Relaxed structures from a DFT study of these cases:
- the (201) surface of CoSi (P213)
- the (110) surface of CoSi (P213)
- the (301) surface of CoSi (P213)
- the (100) surface of CoSi (P213)
- the (310) surface of CoSi (P213)
- the (210) surface of CoSi (P213)

They can include metastable forms and reference structures, such as a clean host or a free molecule. Learned potentials proposed many of the starting structures, and made any amorphous part.

A slab (12 Co and 12 Si atoms), relaxed in rev-vdW-DF2 with the first 4 atoms held:
24
Lattice="4.4191 0 0 0 4.4191 0 0 0 26" pbc="T T F"
Co 3.779 1.569 11.754
Si 2.905 3.724 11.809
Si 1.515 1.515 12.629
Co 0.64 3.779 12.683
Si 0.821 2.787 6.001
Co 1.46 0.546 6.209
Si 2.998 3.739 7.244
Co 3.764 1.58 7.359
Si 1.517 1.52 8.214
Co 0.607 3.784 8.318
Co 2.847 2.865 9.524
Si 3.706 0.712 9.59
Si 0.701 2.901 10.425
Co 1.573 0.64 10.478
Si 3.718 0.691 14.013
Co 2.846 2.849 13.96
Si 0.713 2.921 14.848
Co 1.572 0.655 14.914
Co 3.812 1.574 16.12
Si 2.902 3.729 16.223
Co 0.655 3.789 17.079
Si 1.421 1.529 17.194
Co 2.959 2.755 18.229
Si 3.599 0.577 18.437

A slab (14 Co and 14 Si atoms), relaxed in rev-vdW-DF2 with the first 4 atoms held:
28
Lattice="4.4191 0 0 0 4.4191 0 0 0 28" pbc="T T F"
Co 2.85 2.85 12.629
Si 3.724 0.695 12.683
Si 0.695 2.905 13.503
Co 1.569 0.64 13.558
Co 3.741 1.597 6.147
Si 2.951 3.816 6.085
Si 1.525 1.544 6.715
Co 0.692 3.794 6.945
Co 2.845 2.874 8.24
Si 3.726 0.702 8.256
Co 1.581 0.641 9.137
Si 0.696 2.898 9.064
Co 3.782 1.568 10.421
Si 2.907 3.725 10.474
Si 1.516 1.516 11.288
Co 0.639 3.781 11.348
Co 3.78 1.571 14.838
Si 2.903 3.726 14.898
Si 1.512 1.515 15.712
Co 0.638 3.777 15.765
Co 2.838 2.85 17.049
Si 3.723 0.688 17.122
Co 1.574 0.663 17.946
Si 0.693 2.911 17.93
Co 3.728 1.584 19.241
Si 2.894 3.753 19.47
Co 0.678 3.805 20.039
Si 1.469 1.606 20.1

A slab (16 Co and 16 Si atoms), relaxed in rev-vdW-DF2 with the first 6 atoms held:
32
Lattice="4.4191 0 0 0 6.2496 0 0 0 26" pbc="T T F"
Co 3.779 0.657 11.267
Si 0.695 2.545 11.267
Si 1.515 0 11.847
Si 3.724 4.687 12.25
Si 2.905 2.142 12.829
Co 1.569 4.03 12.829
Si 3.774 4.542 6.044
Si 2.839 2.082 6.574
Co 1.591 3.995 6.648
Co 0.581 1.633 7.29
Co 2.867 6.212 7.448
Si 0.708 5.712 7.972
Co 3.789 3.797 8.222
Si 1.518 3.126 8.735
Si 3.713 1.536 9.118
Co 1.57 0.886 9.709
Si 2.897 5.275 9.689
Co 0.628 4.684 10.372
Co 2.848 3.119 10.623
Co 0.639 1.568 13.473
Co 2.838 0.002 13.725
Co 3.781 3.799 14.387
Si 0.688 5.66 14.407
Si 1.504 3.15 14.979
Si 3.727 1.56 15.36
Co 1.579 0.888 15.873
Si 2.917 5.223 16.124
Co 0.657 4.722 16.649
Co 2.791 3.052 16.806
Co 3.8 0.69 17.448
Si 0.629 2.603 17.523
Si 1.565 0.143 18.051

A slab (20 Co and 18 Si atoms), relaxed in rev-vdW-DF2 with the first 8 atoms held:
38
Lattice="4.4191 0 0 0 6.2496 0 0 0 28" pbc="T T F"
Si 3.724 1.562 11.67
Co 1.569 0.906 12.25
Si 2.905 5.267 12.25
Co 0.64 4.687 12.906
Co 2.85 3.125 13.155
Co 3.779 0.657 13.812
Si 0.695 2.545 13.812
Si 1.515 0 14.392
Si 2.923 5.208 6.026
Co 1.731 0.843 6.191
Co 0.641 4.761 6.722
Co 2.854 3.109 6.952
Si 0.673 2.577 7.336
Co 3.791 0.697 7.559
Si 1.497 0.008 8.191
Si 3.718 4.668 8.54
Si 2.904 2.149 9.094
Co 1.558 4.019 9.136
Co 0.626 1.552 9.785
Co 2.863 6.249 10.032
Co 3.782 3.783 10.685
Si 0.702 5.665 10.69
Si 1.516 3.119 11.259
Si 3.726 4.693 14.803
Si 2.912 2.147 15.372
Co 1.572 4.029 15.377
Co 0.653 1.563 16.029
Co 2.835 0.01 16.276
Co 3.768 3.793 16.926
Si 0.694 5.662 16.968
Si 1.509 3.144 17.522
Si 3.707 1.553 17.87
Co 1.583 0.864 18.502
Si 2.883 5.234 18.725
Co 0.645 4.702 19.11
Co 2.851 3.049 19.339
Co 3.941 0.718 19.87
Si 0.714 2.602 20.036

A slab (20 Co and 18 Si atoms, net moment 4.7 μB), relaxed in rev-vdW-DF2 with the first 8 atoms held:
38
Lattice="4.4191 0 0 0 6.2496 0 0 0 28" pbc="T T F"
Si 3.724 1.562 11.67
Co 1.569 0.906 12.25
Si 2.905 5.267 12.25
Co 0.64 4.687 12.906
Co 2.85 3.125 13.155
Co 3.779 0.657 13.812
Si 0.695 2.545 13.812
Si 1.515 0 14.392
Si 2.919 5.219 6.037
Co 1.702 0.868 6.18
Co 0.638 4.758 6.725
Co 2.835 3.103 6.94
Si 0.653 2.585 7.357
Co 3.795 0.688 7.545
Si 1.501 6.245 8.201
Si 3.713 4.673 8.538
Si 2.902 2.14 9.088
Co 1.561 4.012 9.132
Co 0.625 1.552 9.786
Co 2.864 6.248 10.037
Co 3.78 3.783 10.682
Si 0.701 5.664 10.692
Si 1.516 3.118 11.259
Si 3.726 4.694 14.803
Si 2.911 2.148 15.37
Co 1.571 4.029 15.379
Co 0.655 1.563 16.025
Co 2.835 0.01 16.275
Co 3.771 3.8 16.93
Si 0.692 5.671 16.974
Si 1.504 3.139 17.524
Si 3.711 1.566 17.86
Co 1.587 0.873 18.516
Si 2.863 5.226 18.704
Co 0.627 4.708 19.122
Co 2.848 3.052 19.336
Co 3.912 0.693 19.881
Si 0.71 2.591 20.025

A slab (18 Co and 16 Si atoms), relaxed in rev-vdW-DF2 with the first 8 atoms held:
34
Lattice="4.4191 0 0 0 6.2496 0 0 0 26" pbc="T T F"
Si 3.724 1.562 11.013
Co 1.569 0.906 11.593
Si 2.905 5.267 11.593
Co 0.64 4.687 12.25
Co 2.85 3.125 12.498
Co 3.779 0.657 13.155
Si 0.695 2.545 13.155
Si 1.515 0 13.735
Co 0.694 4.669 6.213
Co 2.879 3.094 6.451
Si 0.702 2.505 6.731
Co 3.852 0.673 7.015
Si 1.647 0.111 7.279
Si 3.674 4.717 7.842
Si 2.925 2.14 8.492
Co 1.579 3.994 8.491
Co 0.647 1.551 9.164
Co 2.844 0.001 9.372
Co 3.779 3.802 10.023
Si 0.711 5.661 9.989
Si 1.512 3.131 10.612
Si 3.722 4.681 14.136
Co 1.569 4.01 14.725
Si 2.92 2.151 14.759
Co 0.634 1.561 15.376
Co 2.856 0.012 15.584
Co 3.789 3.818 16.256
Si 0.715 5.672 16.256
Si 1.464 3.095 16.906
Si 3.856 1.452 17.469
Co 1.642 0.89 17.733
Si 2.911 5.308 18.017
Co 0.67 4.718 18.297
Co 2.904 3.144 18.535

A slab (18 Co and 16 Si atoms, net moment 3.4 μB), relaxed in rev-vdW-DF2 with the first 8 atoms held:
34
Lattice="4.4191 0 0 0 6.2496 0 0 0 26" pbc="T T F"
Si 3.724 1.562 11.013
Co 1.569 0.906 11.593
Si 2.905 5.267 11.593
Co 0.64 4.687 12.25
Co 2.85 3.125 12.498
Co 3.779 0.657 13.155
Si 0.695 2.545 13.155
Si 1.515 0 13.735
Co 0.67 4.65 6.194
Co 2.884 3.118 6.432
Si 0.709 2.489 6.754
Co 3.845 0.661 7.009
Si 1.639 0.086 7.28
Si 3.687 4.716 7.86
Si 2.921 2.133 8.482
Co 1.583 3.992 8.491
Co 0.642 1.552 9.16
Co 2.842 0.001 9.372
Co 3.782 3.802 10.026
Si 0.709 5.664 9.992
Si 1.514 3.128 10.612
Si 3.723 4.684 14.136
Co 1.573 4.01 14.722
Si 2.919 2.148 14.756
Co 0.632 1.561 15.376
Co 2.851 0.01 15.588
Co 3.793 3.82 16.257
Si 0.711 5.679 16.266
Si 1.477 3.096 16.888
Si 3.849 1.477 17.468
Co 1.635 0.901 17.739
Si 2.919 5.323 17.994
Co 0.675 4.694 18.316
Co 2.879 3.162 18.554

A slab (16 Co and 16 Si atoms), relaxed in rev-vdW-DF2 with the first 8 atoms held:
32
Lattice="4.4191 0 0 0 6.2496 0 0 0 26" pbc="T T F"
Si 3.724 1.562 10.764
Co 1.569 0.906 11.344
Si 2.905 5.267 11.344
Co 0.64 4.687 12.001
Co 2.85 3.125 12.25
Co 3.779 0.657 12.906
Si 0.695 2.545 12.906
Si 1.515 0 13.486
Co 2.877 3.03 6.223
Si 0.658 2.571 6.586
Co 3.822 0.625 6.817
Si 1.573 6.229 7.113
Si 3.772 4.68 7.502
Co 1.551 4.03 8.209
Si 2.896 2.128 8.26
Co 0.643 1.562 8.927
Co 2.848 6.241 9.138
Si 0.702 5.663 9.739
Co 3.784 3.798 9.758
Si 1.523 3.145 10.357
Si 3.733 4.667 13.893
Si 2.911 2.149 14.511
Co 1.574 4.014 14.492
Co 0.639 1.571 15.112
Co 2.853 0 15.323
Co 3.76 3.782 16.041
Si 0.686 5.685 15.991
Si 1.563 3.132 16.748
Si 3.782 1.583 17.137
Co 1.612 0.937 17.434
Si 2.868 5.241 17.665
Co 0.668 4.782 18.028

A slab (18 Co and 20 Si atoms), relaxed in rev-vdW-DF2 with the first 6 atoms held:
38
Lattice="4.4191 0 0 0 6.2496 0 0 0 28" pbc="T T F"
Co 3.779 3.782 12.25
Si 0.695 5.67 12.25
Si 1.515 3.125 12.829
Si 3.724 1.562 13.232
Co 1.569 0.906 13.812
Si 2.905 5.267 13.812
Si 0.534 5.694 6.071
Co 3.85 3.747 6.19
Si 1.612 3.109 6.416
Si 3.76 1.601 6.885
Co 1.596 0.868 7.49
Si 2.879 5.24 7.545
Co 0.644 4.701 8.307
Co 2.842 3.118 8.498
Co 3.788 0.678 9.093
Si 0.7 2.545 9.08
Si 1.531 0.027 9.697
Si 3.713 4.7 10.119
Si 2.908 2.141 10.681
Co 1.574 4.028 10.691
Co 0.638 1.56 11.34
Co 2.851 0.003 11.596
Co 0.641 4.684 14.466
Co 2.848 3.127 14.722
Co 3.784 0.66 15.371
Si 0.699 2.547 15.381
Si 1.503 6.237 15.942
Si 3.74 4.661 16.365
Si 2.909 2.143 16.982
Co 1.578 4.011 16.969
Co 0.631 1.571 17.564
Co 2.853 6.238 17.755
Si 0.668 5.698 18.517
Co 3.805 3.821 18.572
Si 1.55 3.089 19.177
Si 3.821 1.58 19.646
Co 1.64 0.943 19.872
Si 2.744 5.244 19.991

A slab (16 Co and 18 Si atoms), relaxed in rev-vdW-DF2 with the first 6 atoms held:
34
Lattice="4.4191 0 0 0 6.2496 0 0 0 26" pbc="T T F"
Co 3.779 3.782 11.67
Si 0.695 5.67 11.67
Si 1.515 3.125 12.25
Si 3.724 1.562 12.653
Co 1.569 0.906 13.232
Si 2.905 5.267 13.232
Si 1.087 3.121 6.001
Si 3.74 1.335 6.424
Co 1.555 0.929 7.032
Si 2.843 5.268 6.98
Co 0.57 4.715 7.624
Co 2.87 3.109 7.778
Si 0.696 2.559 8.506
Co 3.799 0.649 8.62
Si 1.527 6.241 9.135
Si 3.726 4.675 9.521
Si 2.906 2.139 10.101
Co 1.581 4.013 10.094
Co 0.646 1.567 10.772
Co 2.849 6.24 11.034
Co 0.64 4.697 13.868
Co 2.856 3.121 14.13
Co 3.79 0.675 14.808
Si 0.696 2.549 14.801
Si 1.516 0.012 15.381
Si 3.737 4.697 15.768
Co 1.589 4.039 16.282
Si 2.905 2.129 16.397
Co 0.661 1.579 17.124
Co 2.779 6.223 17.278
Co 3.764 3.76 17.871
Si 0.634 5.67 17.923
Si 1.53 3.353 18.478
Si 3.297 1.567 18.901

A slab (26 Co and 24 Si atoms), relaxed in rev-vdW-DF2 with the first 10 atoms held:
50
Lattice="4.4191 0 0 0 9.8815 0 0 0 26" pbc="T T F"
Si 2.905 4.997 10.965
Si 0.695 8.838 11.332
Si 3.724 1.299 11.587
Co 0.64 4.654 11.772
Co 3.779 7.046 11.929
Co 1.569 0.859 12.344
Co 2.85 3.251 12.502
Si 1.515 6.606 12.687
Si 2.905 8.949 12.942
Si 0.695 2.909 13.308
Co 3.743 5.034 6.197
Co 1.624 8.835 6.619
Si 1.502 4.663 6.683
Co 2.853 1.167 6.773
Si 2.933 7.009 6.95
Si 0.642 1.02 7.258
Si 3.743 3.202 7.491
Co 0.623 6.651 7.851
Co 3.792 9.026 7.934
Co 1.566 2.834 8.386
Co 2.837 5.244 8.579
Si 1.493 8.585 8.79
Si 2.907 1.051 9.015
Si 0.688 4.873 9.309
Si 3.704 7.228 9.595
Co 0.636 0.704 9.808
Co 3.786 3.098 9.927
Co 1.563 6.783 10.37
Co 2.859 9.182 10.53
Si 1.522 2.668 10.698
Si 3.731 5.237 13.575
Co 0.649 8.604 13.743
Co 3.773 1.122 13.903
Co 1.577 4.807 14.346
Co 2.845 7.201 14.465
Si 1.494 0.677 14.678
Si 2.897 3.032 14.964
Si 0.697 6.854 15.258
Si 3.702 9.202 15.483
Co 0.627 2.661 15.694
Co 3.775 5.071 15.886
Co 1.583 8.761 16.339
Co 2.833 1.253 16.422
Si 1.534 4.703 16.782
Si 2.851 6.884 17.015
Si 0.723 0.896 17.323
Co 0.643 6.737 17.5
Si 3.711 3.242 17.59
Co 3.832 8.951 17.653
Co 1.534 2.87 18.076

A slab (28 Co and 28 Si atoms), relaxed in rev-vdW-DF2 with the first 12 atoms held:
56
Lattice="4.4191 0 0 0 9.8815 0 0 0 27" pbc="T T F"
Co 0.64 0.702 11.356
Co 3.779 3.094 11.514
Co 1.569 6.788 11.929
Co 2.85 9.18 12.086
Si 1.515 2.654 12.271
Si 2.905 4.997 12.526
Si 0.695 8.838 12.893
Si 3.724 1.299 13.148
Co 0.64 4.654 13.332
Co 3.779 7.046 13.49
Co 1.569 0.859 13.905
Co 2.85 3.251 14.062
Co 1.641 4.871 6.208
Si 1.018 0.734 6.347
Co 2.838 7.048 6.412
Si 2.929 3.109 6.632
Si 0.631 6.928 6.853
Si 3.672 9.058 7.111
Co 0.616 2.705 7.418
Co 3.804 5.065 7.595
Co 2.855 1.242 8.01
Co 1.519 8.774 7.976
Si 1.506 4.651 8.371
Si 2.892 6.976 8.626
Si 0.694 0.923 8.896
Si 3.729 3.265 9.195
Co 0.634 6.631 9.41
Co 3.771 9.022 9.528
Co 1.589 2.813 9.949
Co 2.856 5.225 10.134
Si 1.513 8.596 10.284
Si 2.907 1.028 10.521
Si 0.696 4.881 10.931
Si 3.726 7.24 11.182
Si 1.516 6.594 14.237
Si 2.906 8.953 14.488
Si 0.697 2.925 14.897
Si 3.722 5.238 15.134
Co 0.646 8.609 15.285
Co 3.799 1.14 15.469
Co 1.562 4.812 15.891
Co 2.843 7.204 16.009
Si 1.519 0.688 16.223
Si 2.904 3.03 16.523
Si 0.682 6.858 16.792
Si 3.715 9.183 17.047
Co 0.645 2.711 17.408
Co 3.728 5.06 17.443
Co 1.593 8.77 17.824
Co 2.826 1.248 18
Si 1.462 4.778 18.308
Si 2.839 6.907 18.566
Si 0.719 0.845 18.787
Co 0.627 6.788 19.007
Si 3.227 3.219 19.071
Co 3.849 8.965 19.21

A slab (28 Co and 28 Si atoms, net moment 4 μB), relaxed in rev-vdW-DF2 with the first 12 atoms held:
56
Lattice="4.4191 0 0 0 9.8815 0 0 0 27" pbc="T T F"
Co 0.64 0.702 11.356
Co 3.779 3.094 11.514
Co 1.569 6.788 11.929
Co 2.85 9.18 12.086
Si 1.515 2.654 12.271
Si 2.905 4.997 12.526
Si 0.695 8.838 12.893
Si 3.724 1.299 13.148
Co 0.64 4.654 13.332
Co 3.779 7.046 13.49
Co 1.569 0.859 13.905
Co 2.85 3.251 14.062
Co 1.632 4.877 6.189
Si 1.028 0.744 6.339
Co 2.839 7.056 6.389
Si 2.934 3.107 6.627
Si 0.632 6.927 6.864
Si 3.685 9.068 7.115
Co 0.617 2.717 7.418
Co 3.794 5.069 7.584
Co 2.857 1.243 8.008
Co 1.53 8.773 7.977
Si 1.504 4.65 8.38
Si 2.889 6.975 8.625
Si 0.695 0.925 8.891
Si 3.724 3.266 9.193
Co 0.633 6.634 9.407
Co 3.774 9.024 9.527
Co 1.587 2.81 9.95
Co 2.857 5.227 10.137
Si 1.513 8.598 10.286
Si 2.909 1.029 10.522
Si 0.695 4.882 10.931
Si 3.726 7.241 11.182
Si 1.517 6.593 14.236
Si 2.904 8.952 14.488
Si 0.699 2.924 14.897
Si 3.723 5.236 15.133
Co 0.648 8.608 15.282
Co 3.796 1.142 15.469
Co 1.564 4.81 15.891
Co 2.843 7.2 16.012
Si 1.514 0.687 16.225
Si 2.905 3.027 16.527
Si 0.679 6.859 16.793
Si 3.714 9.184 17.039
Co 0.648 2.709 17.411
Co 3.739 5.061 17.442
Co 1.584 8.765 17.835
Co 2.827 1.235 18.001
Si 1.475 4.766 18.304
Si 2.842 6.907 18.555
Si 0.724 0.845 18.792
Co 0.63 6.778 19.03
Si 3.237 3.209 19.08
Co 3.842 8.957 19.229

A slab (26 Co and 28 Si atoms), relaxed in rev-vdW-DF2 with the first 12 atoms held:
54
Lattice="4.4191 0 0 0 9.8815 0 0 0 27" pbc="T T F"
Co 0.64 0.702 11.199
Co 3.779 3.094 11.356
Co 1.569 6.788 11.772
Co 2.85 9.18 11.929
Si 1.515 2.654 12.114
Si 2.905 4.997 12.369
Si 0.695 8.838 12.735
Si 3.724 1.299 12.99
Co 0.64 4.654 13.175
Co 3.779 7.046 13.332
Co 1.569 0.859 13.748
Co 2.85 3.251 13.905
Si 1.063 0.744 6.201
Co 2.842 7.153 6.25
Si 2.904 3.164 6.587
Si 0.634 6.886 6.694
Si 3.68 9.089 6.999
Co 0.667 2.712 7.282
Co 3.798 5.056 7.49
Co 1.503 8.79 7.832
Co 2.872 1.251 7.905
Si 1.56 4.721 8.015
Si 2.886 6.98 8.459
Si 0.694 0.934 8.754
Si 3.75 3.277 9.052
Co 0.631 6.641 9.25
Co 3.773 9.019 9.386
Co 1.601 2.815 9.803
Co 2.846 5.222 9.964
Si 1.513 8.594 10.134
Si 2.91 1.032 10.369
Si 0.704 4.876 10.741
Si 3.722 7.232 11.025
Si 1.513 6.603 14.08
Si 2.913 8.959 14.363
Si 0.7 2.921 14.735
Si 3.723 5.24 14.97
Co 0.636 8.612 15.14
Co 3.811 1.138 15.301
Co 1.564 4.815 15.718
Co 2.841 7.193 15.854
Si 1.54 0.676 16.052
Si 2.903 3.019 16.35
Si 0.676 6.854 16.645
Si 3.77 9.114 17.089
Co 0.662 2.702 17.199
Co 3.713 5.044 17.272
Co 1.589 8.779 17.614
Co 2.877 1.241 17.822
Si 1.471 4.745 18.105
Si 2.844 6.948 18.41
Si 0.694 0.789 18.517
Si 3.273 3.209 18.903
Co 0.632 6.681 18.854

A slab (24 Co and 28 Si atoms), relaxed in rev-vdW-DF2 with the first 12 atoms held:
52
Lattice="4.4191 0 0 0 9.8815 0 0 0 26" pbc="T T F"
Co 0.64 0.702 11.014
Co 3.779 3.094 11.171
Co 1.569 6.788 11.587
Co 2.85 9.18 11.744
Si 1.515 2.654 11.929
Si 2.905 4.997 12.184
Si 0.695 8.838 12.55
Si 3.724 1.299 12.805
Co 0.64 4.654 12.99
Co 3.779 7.046 13.148
Co 1.569 0.859 13.563
Co 2.85 3.251 13.72
Si 1.053 0.783 5.968
Si 2.891 3.172 6.39
Si 0.523 6.911 6.616
Si 3.697 9.147 6.86
Co 0.643 2.719 7.106
Co 3.807 5.066 7.325
Co 1.555 8.73 7.608
Co 2.845 1.254 7.722
Si 1.565 4.696 7.867
Si 2.877 6.954 8.204
Si 0.685 0.925 8.556
Si 3.743 3.271 8.878
Co 0.637 6.649 9.069
Co 3.777 9.021 9.208
Co 1.595 2.812 9.614
Co 2.852 5.227 9.788
Si 1.518 8.591 9.949
Si 2.906 1.031 10.191
Si 0.707 4.878 10.559
Si 3.718 7.232 10.836
Si 1.509 6.602 13.898
Si 2.917 8.956 14.176
Si 0.697 2.922 14.543
Si 3.728 5.243 14.785
Co 0.643 8.607 14.946
Co 3.804 1.141 15.12
Co 1.568 4.813 15.526
Co 2.847 7.185 15.665
Si 1.533 0.682 15.857
Si 2.894 3.027 16.178
Si 0.668 6.88 16.53
Si 3.775 9.138 16.868
Co 0.635 2.698 17.012
Co 3.764 5.104 17.126
Co 1.598 8.768 17.41
Co 2.853 1.234 17.628
Si 1.487 4.687 17.874
Si 2.733 6.923 18.118
Si 0.682 0.78 18.345
Si 3.263 3.169 18.766

A slab (24 Co and 26 Si atoms), relaxed in rev-vdW-DF2 with the first 12 atoms held:
50
Lattice="4.4191 0 0 0 9.8815 0 0 0 26" pbc="T T F"
Co 0.64 0.702 10.759
Co 3.779 3.094 10.916
Co 1.569 6.788 11.332
Co 2.85 9.18 11.489
Si 1.515 2.654 11.674
Si 2.905 4.997 11.929
Si 0.695 8.838 12.296
Si 3.724 1.299 12.55
Co 0.64 4.654 12.735
Co 3.779 7.046 12.893
Co 1.569 0.859 13.308
Co 2.85 3.251 13.465
Si 2.89 3.114 6.163
Si 0.539 6.935 6.383
Si 3.693 9.262 6.629
Co 0.67 2.762 6.878
Co 3.816 5.092 7.045
Co 1.554 8.712 7.37
Co 2.849 1.269 7.535
Si 1.57 4.687 7.606
Si 2.878 6.96 7.957
Si 0.697 0.92 8.21
Si 3.749 3.262 8.617
Co 0.63 6.642 8.834
Co 3.77 9.024 8.955
Co 1.593 2.818 9.377
Co 2.856 5.223 9.521
Si 1.509 8.6 9.693
Si 2.912 1.039 9.932
Si 0.712 4.872 10.305
Si 3.711 7.232 10.582
Si 1.502 6.602 13.642
Si 2.921 8.962 13.92
Si 0.702 2.913 14.293
Si 3.719 5.235 14.531
Co 0.646 8.611 14.703
Co 3.803 1.135 14.847
Co 1.561 4.81 15.269
Co 2.839 7.192 15.39
Si 1.54 0.69 15.608
Si 2.907 3.033 16.014
Si 0.668 6.874 16.268
Si 3.779 9.147 16.619
Co 0.639 2.684 16.69
Co 3.763 5.123 16.854
Co 1.606 8.742 17.18
Co 2.879 1.191 17.346
Si 1.484 4.572 17.595
Si 2.748 6.899 17.841
Si 0.68 0.839 18.062

A slab (28 Co and 28 Si atoms), relaxed in rev-vdW-DF2 with the first 10 atoms held:
56
Lattice="4.4191 0 0 0 9.8815 0 0 0 27" pbc="T T F"
Si 2.905 1.044 11.562
Si 0.695 4.885 11.929
Si 3.724 7.228 12.184
Co 0.64 0.702 12.369
Co 3.779 3.094 12.526
Co 1.569 6.788 12.941
Co 2.85 9.18 13.099
Si 1.515 2.654 13.284
Si 2.905 4.997 13.539
Si 0.695 8.838 13.905
Si 0.512 3.049 6.044
Si 3.704 5.364 6.269
Co 0.684 8.691 6.612
Co 3.87 1.206 6.704
Co 1.564 4.788 7.02
Si 1.652 0.723 7.131
Co 2.857 7.192 7.269
Si 2.883 3.029 7.596
Si 0.697 6.851 7.894
Si 3.664 9.209 8.146
Co 0.644 2.71 8.483
Co 3.779 5.054 8.604
Co 1.595 8.737 9.011
Co 2.85 1.282 9.135
Si 1.521 4.652 9.339
Si 2.922 6.978 9.577
Si 0.713 0.914 9.906
Si 3.715 3.279 10.222
Co 0.631 6.632 10.396
Co 3.788 9.042 10.526
Co 1.576 2.827 10.967
Co 2.849 5.234 11.133
Si 1.514 8.588 11.303
Si 3.724 1.294 14.164
Co 0.64 4.647 14.335
Co 3.786 7.055 14.5
Co 1.579 0.84 14.941
Co 2.841 3.25 15.072
Si 1.505 6.603 15.245
Si 2.922 8.968 15.561
Si 0.713 2.903 15.89
Si 3.73 5.229 16.129
Co 0.639 8.599 16.333
Co 3.804 1.144 16.457
Co 1.569 4.827 16.864
Co 2.853 7.172 16.985
Si 1.454 0.672 17.321
Si 2.907 3.031 17.573
Si 0.673 6.852 17.872
Co 0.647 2.689 18.2
Si 3.861 9.159 18.337
Co 3.773 5.094 18.448
Co 1.66 8.675 18.763
Co 2.893 1.191 18.855
Si 1.495 4.517 19.198
Si 2.722 6.833 19.424

A slab (28 Co and 28 Si atoms, net moment 2.6 μB), relaxed in rev-vdW-DF2 with the first 10 atoms held:
56
Lattice="4.4191 0 0 0 9.8815 0 0 0 27" pbc="T T F"
Si 2.905 1.044 11.562
Si 0.695 4.885 11.929
Si 3.724 7.228 12.184
Co 0.64 0.702 12.369
Co 3.779 3.094 12.526
Co 1.569 6.788 12.941
Co 2.85 9.18 13.099
Si 1.515 2.654 13.284
Si 2.905 4.997 13.539
Si 0.695 8.838 13.905
Si 0.506 3.049 6.045
Si 3.705 5.368 6.265
Co 0.663 8.677 6.582
Co 3.868 1.2 6.707
Co 1.563 4.788 7.02
Si 1.648 0.71 7.138
Co 2.858 7.198 7.258
Si 2.879 3.025 7.594
Si 0.697 6.851 7.895
Si 3.67 9.207 8.155
Co 0.641 2.71 8.481
Co 3.777 5.053 8.603
Co 1.591 8.739 9.011
Co 2.848 1.281 9.136
Si 1.519 4.652 9.339
Si 2.921 6.979 9.573
Si 0.711 0.915 9.907
Si 3.714 3.279 10.222
Co 0.63 6.632 10.396
Co 3.789 9.041 10.528
Co 1.575 2.827 10.967
Co 2.849 5.235 11.131
Si 1.516 8.587 11.303
Si 3.726 1.295 14.164
Co 0.64 4.647 14.337
Co 3.785 7.054 14.501
Co 1.579 0.84 14.939
Co 2.839 3.249 15.071
Si 1.504 6.603 15.246
Si 2.921 8.967 15.56
Si 0.712 2.902 15.895
Si 3.728 5.23 16.129
Co 0.638 8.601 16.332
Co 3.8 1.142 16.457
Co 1.567 4.828 16.865
Co 2.851 7.172 16.987
Si 1.461 0.675 17.312
Si 2.907 3.031 17.572
Si 0.669 6.856 17.874
Co 0.648 2.683 18.21
Si 3.858 9.172 18.33
Co 3.772 5.094 18.448
Co 1.658 8.682 18.761
Co 2.872 1.205 18.886
Si 1.495 4.514 19.202
Si 2.716 6.833 19.422

A slab (28 Co and 26 Si atoms), relaxed in rev-vdW-DF2 with the first 10 atoms held:
54
Lattice="4.4191 0 0 0 9.8815 0 0 0 26" pbc="T T F"
Si 2.905 1.044 11.307
Si 0.695 4.885 11.674
Si 3.724 7.228 11.929
Co 0.64 0.702 12.114
Co 3.779 3.094 12.271
Co 1.569 6.788 12.687
Co 2.85 9.18 12.844
Si 1.515 2.654 13.029
Si 2.905 4.997 13.284
Si 0.695 8.838 13.65
Si 3.796 5.251 6.071
Co 0.752 8.723 6.379
Co 3.726 1.031 6.47
Co 1.601 4.846 6.826
Si 1.529 0.838 6.97
Co 2.897 7.166 7.022
Si 2.908 3.019 7.211
Si 0.725 6.864 7.652
Si 3.638 9.189 7.898
Co 0.6 2.687 8.142
Co 3.815 5.065 8.379
Co 1.589 8.746 8.785
Co 2.838 1.294 8.912
Si 1.538 4.609 9.072
Si 2.928 6.975 9.33
Si 0.692 0.931 9.649
Si 3.719 3.268 9.945
Co 0.641 6.629 10.152
Co 3.789 9.038 10.28
Co 1.566 2.824 10.706
Co 2.848 5.227 10.874
Si 1.513 8.588 11.058
Si 3.722 1.294 13.899
Co 0.639 4.654 14.083
Co 3.776 7.057 14.251
Co 1.579 0.844 14.678
Co 2.85 3.253 14.806
Si 1.51 6.613 15.012
Si 2.902 8.95 15.309
Si 0.718 2.906 15.628
Si 3.747 5.272 15.885
Co 0.629 8.587 16.046
Co 3.798 1.135 16.173
Co 1.605 4.817 16.579
Co 2.81 7.195 16.816
Si 1.428 0.692 17.06
Si 2.935 3.017 17.306
Si 0.698 6.863 17.746
Co 0.688 2.715 17.936
Si 3.739 9.044 17.988
Co 3.811 5.035 18.131
Co 1.516 8.85 18.488
Co 2.96 1.158 18.58
Si 1.587 4.631 18.887

A slab (28 Co and 26 Si atoms, net moment 3.8 μB), relaxed in rev-vdW-DF2 with the first 10 atoms held:
54
Lattice="4.4191 0 0 0 9.8815 0 0 0 26" pbc="T T F"
Si 2.905 1.044 11.307
Si 0.695 4.885 11.674
Si 3.724 7.228 11.929
Co 0.64 0.702 12.114
Co 3.779 3.094 12.271
Co 1.569 6.788 12.687
Co 2.85 9.18 12.844
Si 1.515 2.654 13.029
Si 2.905 4.997 13.284
Si 0.695 8.838 13.65
Si 3.798 5.258 6.071
Co 0.725 8.702 6.354
Co 3.729 1.024 6.468
Co 1.6 4.848 6.826
Si 1.526 0.818 6.977
Co 2.896 7.176 7.01
Si 2.904 3.017 7.202
Si 0.725 6.86 7.659
Si 3.644 9.185 7.912
Co 0.595 2.688 8.138
Co 3.811 5.067 8.381
Co 1.584 8.749 8.785
Co 2.84 1.295 8.906
Si 1.536 4.609 9.071
Si 2.926 6.978 9.329
Si 0.692 0.932 9.648
Si 3.719 3.269 9.944
Co 0.64 6.629 10.152
Co 3.788 9.038 10.286
Co 1.567 2.823 10.704
Co 2.848 5.228 10.874
Si 1.513 8.588 11.06
Si 3.723 1.294 13.898
Co 0.638 4.654 14.083
Co 3.776 7.058 14.253
Co 1.578 0.844 14.672
Co 2.85 3.252 14.806
Si 1.51 6.613 15.014
Si 2.901 8.95 15.31
Si 0.716 2.903 15.629
Si 3.745 5.273 15.886
Co 0.631 8.586 16.052
Co 3.794 1.132 16.173
Co 1.602 4.814 16.577
Co 2.805 7.193 16.82
Si 1.435 0.697 17.046
Si 2.934 3.021 17.299
Si 0.695 6.864 17.755
Co 0.687 2.705 17.948
Si 3.736 9.064 17.981
Co 3.81 5.033 18.131
Co 1.519 8.857 18.49
Co 2.934 1.18 18.604
Si 1.589 4.624 18.886
